Relaxed structures from a DFT study of these cases:
- bis(acetylacetonato)dicarbonylruthenium adsorbed on a full inhibitor layer of (dimethylamino)trimethylsilane (bound by SiMe3(NMe2) → SiC5H14N* + ½ H2; 1.9 per nm²) on bare Ru(0001)
- the reaction Ru(acac)2(CO)2 → Ru(acac)(CO)2* + acac* (Ru(acac)2(CO)2 = bis(acetylacetonato)dicarbonylruthenium) at a full inhibitor layer of (dimethylamino)trimethylsilane (bound by SiMe3(NMe2) → SiC5H14N* + ½ H2; 1.9 per nm²) on bare Ru(0001)
- the reaction Ru(acac)2(CO)2 → Ru(acac)2(CO)* + CO* (Ru(acac)2(CO)2 = bis(acetylacetonato)dicarbonylruthenium) at a full inhibitor layer of (dimethylamino)trimethylsilane (bound by SiMe3(NMe2) → SiC5H14N* + ½ H2; 1.9 per nm²) on bare Ru(0001)
- the reaction [C5H14NSi]* + Ru(acac)2(CO)2 → acac* + [C5H14NSi]Ru(acac)(CO)2* (Ru(acac)2(CO)2 = bis(acetylacetonato)dicarbonylruthenium) at a full inhibitor layer of (dimethylamino)trimethylsilane (bound by SiMe3(NMe2) → SiC5H14N* + ½ H2; 1.9 per nm²) on bare Ru(0001)
- bis(acetylacetonato)dicarbonylruthenium adsorbed on a full inhibitor layer of (dimethylamino)trimethylsilane (bound by SiMe3(NMe2) → SiC5H14N* + ½ H2; 1.9 per nm²), less one molecule per cell, on bare Ru(0001)
- the reaction Ru(acac)2(CO)2 → Ru(acac)2(CO)* + CO* (Ru(acac)2(CO)2 = bis(acetylacetonato)dicarbonylruthenium) at a full inhibitor layer of (dimethylamino)trimethylsilane (bound by SiMe3(NMe2) → SiC5H14N* + ½ H2; 1.9 per nm²), less one molecule per cell, on bare Ru(0001)

They can include metastable forms and reference structures, such as a clean host or a free molecule. Learned potentials proposed many of the starting structures, and made any amorphous part.

A slab (C22H42N2O6Ru101Si2), relaxed in r2SCAN+rVV10 with the first 50 atoms held:
175
Lattice="13.485 0 0 -6.7425 11.6784 0 0 0 27.5" pbc="T T F"
Ru 0 1.557 6
Ru 2.697 1.557 6
Ru 5.394 1.557 6
Ru 8.091 1.557 6
Ru 10.788 1.557 6
Ru -1.349 3.893 6
Ru 1.348 3.893 6
Ru 4.045 3.893 6
Ru 6.742 3.893 6
Ru 9.439 3.893 6
Ru -2.697 6.229 6
Ru 0 6.229 6
Ru 2.697 6.229 6
Ru 5.394 6.229 6
Ru 8.091 6.229 6
Ru -4.046 8.564 6
Ru -1.349 8.564 6
Ru 1.348 8.564 6
Ru 4.045 8.564 6
Ru 6.742 8.564 6
Ru -5.394 10.9 6
Ru -2.697 10.9 6
Ru 0 10.9 6
Ru 2.697 10.9 6
Ru 5.394 10.9 6
Ru 1.348 0.779 8.126
Ru 4.045 0.779 8.126
Ru 6.742 0.779 8.126
Ru 9.439 0.779 8.126
Ru 12.136 0.779 8.126
Ru 0 3.114 8.126
Ru 2.697 3.114 8.126
Ru 5.394 3.114 8.126
Ru 8.091 3.114 8.126
Ru 10.788 3.114 8.126
Ru -1.349 5.45 8.126
Ru 1.348 5.45 8.126
Ru 4.045 5.45 8.126
Ru 6.742 5.45 8.126
Ru 9.439 5.45 8.126
Ru -2.697 7.786 8.126
Ru 0 7.786 8.126
Ru 2.697 7.786 8.126
Ru 5.394 7.786 8.126
Ru 8.091 7.786 8.126
Ru -4.046 10.121 8.126
Ru -1.349 10.121 8.126
Ru 1.348 10.121 8.126
Ru 4.045 10.121 8.126
Ru 6.742 10.121 8.126
Ru 0.008 1.572 10.246
Ru 2.693 1.562 10.24
Ru 5.399 1.567 10.247
Ru 4.046 3.889 10.25
Ru 6.736 3.869 10.199
Ru 8.109 6.227 10.244
Ru 5.384 6.25 10.227
Ru -4.042 8.568 10.239
Ru -1.337 8.559 10.233
Ru 4.055 8.561 10.233
Ru 5.386 10.892 10.246
Ru 8.086 1.568 10.279
Ru 10.779 1.569 10.252
Ru -1.336 3.883 10.286
Ru 1.345 3.881 10.253
Ru 9.435 3.901 10.283
Ru -2.696 6.219 10.263
Ru -0.003 6.224 10.259
Ru 2.697 6.231 10.256
Ru 1.342 8.57 10.262
Ru 6.735 8.562 10.253
Ru -5.378 10.902 10.253
Ru -2.691 10.881 10.252
Ru 0 10.881 10.26
Ru 2.693 10.894 10.257
Ru 6.685 5.409 12.205
Ru 1.309 0.748 12.341
Ru 9.457 0.743 12.277
Ru 4.006 0.776 12.281
Ru 6.694 0.757 12.303
Ru 12.142 0.753 12.282
Ru 2.728 3.109 12.283
Ru 5.368 3.086 12.283
Ru 10.805 3.095 12.328
Ru -1.324 5.479 12.3
Ru 1.343 5.475 12.286
Ru 4.017 5.451 12.275
Ru -2.659 7.81 12.281
Ru 0.01 7.763 12.3
Ru 2.702 7.76 12.281
Ru -4.027 10.12 12.289
Ru 4.071 10.071 12.271
Ru 6.746 10.138 12.299
Ru -1.348 10.157 12.35
Ru 0.056 3.149 12.412
Ru 9.446 5.5 12.354
Ru 5.432 7.733 12.415
Ru 8.139 7.794 12.376
Ru 1.402 10.114 12.397
Ru 8.056 3.107 12.499
C 0.018 0.258 14.025
H 12.374 0.531 14.139
C 9.072 3.136 14.083
H 6.25 0.527 14.235
O 6.297 5.474 14.192
C -1.097 11.234 14.187
O 9.069 5.882 14.446
C 6.087 6.857 14.374
H 9.868 0.127 14.47
O 10.195 2.801 14.459
C 8.669 7.194 14.467
C 7.315 7.636 14.502
H 6.79 10.908 14.461
H 2.579 3.471 14.587
H 1.599 4.954 14.696
H -2.797 7.91 14.67
N 1.603 10.346 14.691
H -2.042 11.554 14.65
H 8.246 0.794 14.831
N 0.459 3.171 14.761
H -0.416 7.748 14.827
H 3.518 9.501 14.779
H -0.727 4.903 14.94
H 2.203 8.325 14.89
H 7.174 8.625 14.929
H 4.021 6.768 14.995
C 2.19 11.654 15.044
C 1.695 3.921 15.061
C -3.78 8.053 15.14
H -4.027 9.117 15.1
H 3.13 1.37 15.177
Ru 7.781 4.375 15.213
C 2.522 9.321 15.203
Si 0.632 1.446 15.33
H -1.579 3.411 15.355
C -0.629 3.925 15.429
C 4.984 7.114 15.379
Si -0.073 10.209 15.362
H 4.91 8.181 15.593
C 6.559 3.122 15.714
C -0.403 8.406 15.704
C 2.369 1.079 15.901
O 5.727 2.386 16.045
H -4.294 11.673 16.043
H 9.206 0.018 16.107
H 1.88 3.962 16.146
H -3.675 7.731 16.187
H -1.363 8.304 16.212
H 5.209 6.58 16.306
H 2.598 9.36 16.302
H 0.362 8.042 16.396
H -0.379 4.097 16.485
H 11.94 1.385 16.561
O 9.166 3.644 16.598
O 7.282 5.77 16.655
C -0.494 1.221 16.814
H 2.598 1.558 16.857
H 6.887 0.379 17.061
C -0.08 10.991 17.071
H 13.093 0.19 17.168
H -1.08 10.879 17.501
H -0.238 1.88 17.648
C 9.449 4.136 17.73
C 7.876 6.037 17.745
H 0.62 10.491 17.746
H 7.514 8.131 17.776
H -2.014 3.542 18.007
C 8.903 5.288 18.31
H 10.298 2.311 18.434
C 7.372 7.273 18.437
C 10.505 3.38 18.488
H 6.299 7.181 18.614
H 9.292 5.602 19.268
H 7.883 7.455 19.38
H 10.569 3.695 19.527

A slab (C10H28N2Ru100Si2), relaxed in r2SCAN+rVV10 with the first 50 atoms held:
142
Lattice="13.485 0 0 -6.7425 11.6784 0 0 0 25" pbc="T T F"
Ru 0 1.557 6
Ru 2.697 1.557 6
Ru 5.394 1.557 6
Ru 8.091 1.557 6
Ru 10.788 1.557 6
Ru -1.349 3.893 6
Ru 1.348 3.893 6
Ru 4.045 3.893 6
Ru 6.742 3.893 6
Ru 9.439 3.893 6
Ru -2.697 6.229 6
Ru 0 6.229 6
Ru 2.697 6.229 6
Ru 5.394 6.229 6
Ru 8.091 6.229 6
Ru -4.046 8.564 6
Ru -1.349 8.564 6
Ru 1.348 8.564 6
Ru 4.045 8.564 6
Ru 6.742 8.564 6
Ru -5.394 10.9 6
Ru -2.697 10.9 6
Ru 0 10.9 6
Ru 2.697 10.9 6
Ru 5.394 10.9 6
Ru 1.348 0.779 8.126
Ru 4.045 0.779 8.126
Ru 6.742 0.779 8.126
Ru 9.439 0.779 8.126
Ru 12.136 0.779 8.126
Ru 0 3.114 8.126
Ru 2.697 3.114 8.126
Ru 5.394 3.114 8.126
Ru 8.091 3.114 8.126
Ru 10.788 3.114 8.126
Ru -1.349 5.45 8.126
Ru 1.348 5.45 8.126
Ru 4.045 5.45 8.126
Ru 6.742 5.45 8.126
Ru 9.439 5.45 8.126
Ru -2.697 7.786 8.126
Ru 0 7.786 8.126
Ru 2.697 7.786 8.126
Ru 5.394 7.786 8.126
Ru 8.091 7.786 8.126
Ru -4.046 10.121 8.126
Ru -1.349 10.121 8.126
Ru 1.348 10.121 8.126
Ru 4.045 10.121 8.126
Ru 6.742 10.121 8.126
Ru 0.003 1.574 10.248
Ru 2.699 1.559 10.228
Ru 4.048 3.895 10.249
Ru 6.746 3.893 10.247
Ru -2.693 6.216 10.247
Ru -4.053 8.576 10.24
Ru 4.047 8.562 10.242
Ru -5.398 10.912 10.213
Ru -2.695 10.899 10.233
Ru 0.001 10.892 10.24
Ru 2.699 10.89 10.246
Ru 5.385 10.887 10.249
Ru 5.4 1.546 10.26
Ru 8.084 1.555 10.256
Ru 10.779 1.564 10.253
Ru -1.333 3.889 10.27
Ru 1.35 3.885 10.261
Ru 9.438 3.893 10.258
Ru -0.001 6.224 10.257
Ru 2.7 6.224 10.257
Ru 5.393 6.222 10.25
Ru 8.093 6.226 10.251
Ru -1.337 8.572 10.251
Ru 1.336 8.573 10.262
Ru 6.747 8.56 10.255
Ru 1.315 0.743 12.317
Ru 12.139 0.748 12.291
Ru 4.048 0.815 12.299
Ru 6.702 0.806 12.299
Ru 9.451 0.805 12.29
Ru 2.741 3.095 12.287
Ru 5.399 3.102 12.302
Ru 8.084 3.117 12.303
Ru 10.758 3.134 12.297
Ru 4.047 5.45 12.305
Ru 6.751 5.446 12.305
Ru 9.437 5.433 12.299
Ru -1.357 5.457 12.293
Ru 1.365 5.458 12.296
Ru 0.035 7.741 12.323
Ru -2.718 7.772 12.323
Ru 2.715 7.753 12.288
Ru 5.399 7.769 12.301
Ru 8.05 7.758 12.299
Ru -3.986 10.092 12.33
Ru 4.067 10.081 12.282
Ru 6.77 10.112 12.311
Ru 0.028 3.135 12.409
Ru 1.403 10.151 12.385
Ru -1.349 10.089 12.534
C -2.819 9.38 13.838
C 0.071 0.182 14.009
H -2.753 8.219 14.105
H 12.427 0.428 14.152
H 6.882 10.827 14.433
H 9.58 0.334 14.569
Si -0.244 9.897 14.639
N 1.552 10.328 14.572
H 7.839 0.72 14.708
N 0.073 3.048 14.727
H 0.171 7.381 14.814
H 2.362 8.388 14.85
H -3.055 9.746 14.841
H 3.13 1.986 14.878
H 11.496 2.528 14.858
H 1.955 4.018 14.946
H -1.65 4.264 14.855
H 0.549 5.093 14.933
H 3.543 9.706 14.89
C 8.613 0.01 15.009
C -1.301 3.296 15.227
C 2.523 9.415 15.184
Si 0.7 1.419 15.262
C 0.924 4.125 15.283
C -0.234 8.183 15.446
H 2.883 0.411 15.605
C 2.529 1.448 15.615
H 5.669 0.378 15.675
H -1.256 7.896 15.7
C -0.898 11.033 16.007
H 8.725 0.057 16.101
H -1.328 3.308 16.323
H 2.453 9.454 16.28
H 0.895 4.121 16.383
H 0.354 8.194 16.369
H -1.843 10.639 16.387
H 2.727 1.862 16.608
H 12.293 0.85 16.82
C -0.117 1.018 16.907
H -0.2 11.054 16.85
H 0.33 0.1 17.298
H 0.046 1.799 17.655

A slab (C22H42N2O6Ru101Si2), relaxed in r2SCAN+rVV10 with the first 50 atoms held:
175
Lattice="13.485 0 0 -6.7425 11.6784 0 0 0 27.5" pbc="T T F"
Ru 0 1.557 6
Ru 2.697 1.557 6
Ru 5.394 1.557 6
Ru 8.091 1.557 6
Ru 10.788 1.557 6
Ru -1.349 3.893 6
Ru 1.348 3.893 6
Ru 4.045 3.893 6
Ru 6.742 3.893 6
Ru 9.439 3.893 6
Ru -2.697 6.229 6
Ru 0 6.229 6
Ru 2.697 6.229 6
Ru 5.394 6.229 6
Ru 8.091 6.229 6
Ru -4.046 8.564 6
Ru -1.349 8.564 6
Ru 1.348 8.564 6
Ru 4.045 8.564 6
Ru 6.742 8.564 6
Ru -5.394 10.9 6
Ru -2.697 10.9 6
Ru 0 10.9 6
Ru 2.697 10.9 6
Ru 5.394 10.9 6
Ru 1.348 0.779 8.126
Ru 4.045 0.779 8.126
Ru 6.742 0.779 8.126
Ru 9.439 0.779 8.126
Ru 12.136 0.779 8.126
Ru 0 3.114 8.126
Ru 2.697 3.114 8.126
Ru 5.394 3.114 8.126
Ru 8.091 3.114 8.126
Ru 10.788 3.114 8.126
Ru -1.349 5.45 8.126
Ru 1.348 5.45 8.126
Ru 4.045 5.45 8.126
Ru 6.742 5.45 8.126
Ru 9.439 5.45 8.126
Ru -2.697 7.786 8.126
Ru 0 7.786 8.126
Ru 2.697 7.786 8.126
Ru 5.394 7.786 8.126
Ru 8.091 7.786 8.126
Ru -4.046 10.121 8.126
Ru -1.349 10.121 8.126
Ru 1.348 10.121 8.126
Ru 4.045 10.121 8.126
Ru 6.742 10.121 8.126
Ru 0.004 1.566 10.243
Ru 5.398 1.553 10.234
Ru 10.786 1.555 10.245
Ru -1.334 3.89 10.242
Ru 4.021 3.905 10.216
Ru 6.743 3.896 10.214
Ru 2.685 6.234 10.231
Ru 4.042 8.552 10.241
Ru 2.695 1.562 10.254
Ru 8.094 1.572 10.251
Ru 1.341 3.891 10.251
Ru 9.445 3.905 10.254
Ru -2.695 6.238 10.271
Ru -0.001 6.218 10.251
Ru 5.411 6.22 10.265
Ru 8.077 6.218 10.273
Ru 6.754 8.548 10.272
Ru -4.052 8.551 10.266
Ru -1.337 8.575 10.251
Ru 1.349 8.579 10.26
Ru -5.396 10.907 10.26
Ru -2.69 10.903 10.263
Ru 0.013 10.9 10.257
Ru 2.695 10.891 10.255
Ru 5.39 10.893 10.255
Ru 1.346 0.754 12.32
Ru 4.074 0.776 12.313
Ru 6.776 0.83 12.313
Ru 9.47 0.788 12.289
Ru 12.112 0.757 12.265
Ru 2.683 3.117 12.29
Ru 5.326 3.14 12.262
Ru 10.767 3.116 12.274
Ru -1.342 5.447 12.28
Ru 9.494 5.444 12.313
Ru 1.33 5.456 12.28
Ru 0.014 7.736 12.291
Ru -2.634 7.773 12.3
Ru 2.671 7.783 12.274
Ru 5.389 7.8 12.33
Ru -4.055 10.128 12.279
Ru -1.359 10.088 12.313
Ru 4.052 10.128 12.285
Ru 6.744 10.127 12.28
Ru 8.231 3.05 12.355
Ru -0.009 3.092 12.403
Ru 6.709 5.425 12.422
Ru 3.974 5.477 12.443
Ru 1.354 10.134 12.384
Ru 8.147 7.784 12.477
C 5.629 2.028 13.944
C 3.692 5.808 14.249
Ru 6.792 3.526 14.301
C 1.259 0.259 14.393
O 4.899 1.143 14.435
O 7.091 5.783 14.398
C 8.133 6.656 14.398
O 5.471 8.151 14.443
C -1.736 9.661 14.367
H 3.12 3.237 14.547
H -2.288 8.712 14.541
H 11.153 2.913 14.632
H 9.708 5.164 14.634
C 7.843 8.083 14.621
H 9.113 0.38 14.661
H 11.896 1.296 14.688
N -0.199 2.913 14.674
H 0.409 7.099 14.667
N 1.358 10.189 14.675
H -6.334 11.289 14.658
H -4.568 11.433 14.745
H 2.559 8.427 14.779
H 3.453 9.959 14.766
H -2.352 10.471 14.773
H 7.365 0.494 14.943
H -0.986 4.856 14.889
H 0.78 4.766 14.988
C 11.987 2.329 15.055
C 9.348 6.097 15.104
H -3.315 6.811 15.144
C 6.517 8.456 15.056
H -4.842 8.611 15.134
C 2.552 9.456 15.143
C 1.51 11.58 15.155
Si 1.127 1.846 15.34
C -0.145 4.263 15.27
O 3.481 6.056 15.366
Si -0.179 9.448 15.356
C 2.671 2.852 15.477
C 0.156 7.627 15.599
O 8.284 3.011 15.734
H 3.45 2.236 15.929
O 5.621 3.994 15.996
H -0.757 7.164 15.987
H 11.868 2.325 16.144
H 2.516 3.725 16.115
H 9.041 5.82 16.122
H 2.604 9.44 16.243
H 1.695 11.599 16.237
H 0.967 7.435 16.305
H 5.467 9.803 16.347
H -0.215 4.217 16.368
C 6.36 9.178 16.363
H 7.239 9.775 16.605
C 8.255 3.177 16.996
H -0.72 11.265 16.983
C 0.647 1.441 17.122
H 6.234 8.426 17.15
C -0.429 10.214 17.052
H -0.202 0.757 17.189
C 5.94 4.043 17.216
H 9.843 1.802 17.376
H 10.313 3.494 17.444
H -1.245 9.678 17.545
H 1.503 0.943 17.587
H 0.421 2.324 17.727
C 9.522 2.789 17.714
C 7.192 3.688 17.743
H 4.333 5.35 17.71
H 0.45 10.14 17.698
C 4.847 4.494 18.148
H 4.111 3.691 18.242
H 9.406 2.788 18.796
H 7.325 3.768 18.814
H 5.225 4.738 19.14
